Relaxed crystal structures

OsGaP (Aea2), relaxed in r2SCAN:
{"group": "Aea2", "cell": {"a": 8.369, "b": 8.144, "c": 10.395}, "sites": [["Os", "4a", 0, 0, 0.2143], ["Os", "4a", 0, 0, 0.7895], ["Os", "8b", 0.1768, 0.3118, 0.5027], ["Ga", "8b", 0.0621, 0.2806, 0.1283], ["Ga", "8b", 0.224, 0.0536, 0.3765], ["P", "8b", 0.0499, 0.2749, 0.8723], ["P", "8b", 0.2293, 0.0441, 0.6315]]}

SrGa2P2 (P63/mmc), relaxed in r2SCAN:
{"group": "P6_3/mmc", "cell": {"a": 3.909, "c": 16.895}, "sites": [["Sr", "2a", 0, 0, 0], ["Ga", "4f", "2/3", "1/3", 0.1776], ["P", "4f", "1/3", "2/3", 0.1213]]}

Ir3Ga3P4 (Im-3m), relaxed in r2SCAN:
{"group": "Im-3m", "cell": {"a": 8.474}, "sites": [["Ir", "12e", 0.3213, 0, 0], ["Ga", "12d", 0.25, 0, 0.5], ["P", "16f", 0.1712, 0.1712, 0.1712]]}

SrGaP (Pnma), relaxed in r2SCAN:
{"group": "Pnma", "cell": {"a": 8.367, "b": 6.734, "c": 10.915}, "sites": [["Sr", "4c", 0.0184, 0.25, 0.6907], ["Sr", "4c", 0.8238, 0.25, 0.0961], ["P", "4c", 0.4176, 0.25, 0.0895], ["P", "4c", 0.2053, 0.25, 0.9567], ["Ga", "8d", 0.182, 0.0543, 0.1445]]}

Cs2GaP (Fmmm), relaxed in r2SCAN:
{"group": "Fmmm", "cell": {"a": 10.483, "b": 11.294, "c": 10.161}, "sites": [["Cs", "8i", 0, 0, 0.3261], ["Cs", "8f", 0.25, 0.25, 0.25], ["P", "8g", 0.1804, 0, 0], ["Ga", "8h", 0, 0.1331, 0]]}

Cs2GaP (I-4), relaxed in r2SCAN:
{"group": "I-4", "cell": {"a": 12.627, "c": 8.119}, "sites": [["Cs", "8g", 0.3197, 0.1053, -0.0067], ["Cs", "8g", 0.2391, 0.0967, 0.4983], ["P", "8g", 0.0672, 0.1376, 0.1662], ["Ga", "8g", 0.0552, 0.1145, 0.855]]}

CsGaP (Immm), relaxed in r2SCAN:
{"group": "Immm", "cell": {"a": 5.165, "b": 7.854, "c": 11.096}, "sites": [["Cs", "4i", 0, 0, 0.3284], ["Ga", "4e", 0.2619, 0, 0], ["P", "4g", 0, 0.2399, 0]]}

CsGaP (Immm), relaxed in r2SCAN:
{"group": "Immm", "cell": {"a": 3.847, "b": 9.635, "c": 10.719}, "sites": [["Cs", "4i", 0, 0, 0.195], ["Ga", "4g", 0, 0.3712, 0], ["P", "4h", 0, 0.2596, 0.5]]}

Cs2GaP (P-62m), relaxed in r2SCAN:
{"group": "P-62m", "cell": {"a": 9.903, "c": 6.013}, "sites": [["Cs", "1b", 0, 0, 0.5], ["Cs", "2c", "1/3", "2/3", 0], ["Cs", "3g", 0.4263, 0, 0.5], ["P", "3f", 0.2381, 0, 0], ["Ga", "3f", 0.7581, 0, 0]]}

SrGa2P2 (P2/m), relaxed in r2SCAN:
{"group": "P2/m", "cell": {"a": 9.408, "b": 3.916, "c": 12.215, "beta": 96.23}, "sites": [["Sr", "1a", 0, 0, 0], ["Sr", "1g", 0.5, 0, 0.5], ["Sr", "2n", 0.1963, 0.5, 0.2786], ["Ga", "2m", 0.111, 0, 0.5659], ["Ga", "2m", 0.3975, 0, 0.0548], ["Ga", "2n", 0.1986, 0.5, 0.8269], ["Ga", "2n", 0.3998, 0.5, 0.7217], ["P", "2m", 0.0586, 0, 0.759], ["P", "2m", 0.4468, 0, 0.2538], ["P", "2n", 0.244, 0.5, 0.0246], ["P", "2n", 0.2609, 0.5, 0.5396]]}

CsGaP (P42/mcm), relaxed in r2SCAN:
{"group": "P4_2/mcm", "cell": {"a": 7.487, "c": 10.245}, "sites": [["Cs", "4e", 0, 0.5, 0.25], ["Ga", "4g", 0, 0, 0.1298], ["P", "4i", 0.1796, 0.1796, 0]]}

CsGaP (P42/mcm), relaxed in HSEsol:
{"group": "P4_2/mcm", "cell": {"a": 7.375, "c": 10.177}, "sites": [["Cs", "4e", 0, 0.5, 0.25], ["Ga", "4g", 0, 0, 0.1297], ["P", "4i", 0.1816, 0.1816, 0]]}

CaGa2P2 (P2/m), relaxed in r2SCAN:
{"group": "P2/m", "cell": {"a": 9.151, "b": 3.85, "c": 11.942, "beta": 95.77}, "sites": [["Ca", "1a", 0, 0, 0], ["Ca", "1g", 0.5, 0, 0.5], ["Ca", "2n", 0.1999, 0.5, 0.2758], ["Ga", "2m", 0.1126, 0, 0.564], ["Ga", "2m", 0.3941, 0, 0.056], ["Ga", "2n", 0.1921, 0.5, 0.8257], ["Ga", "2n", 0.401, 0.5, 0.7186], ["P", "2m", 0.0467, 0, 0.758], ["P", "2m", 0.4398, 0, 0.2586], ["P", "2n", 0.2341, 0.5, 0.027], ["P", "2n", 0.2659, 0.5, 0.5322]]}
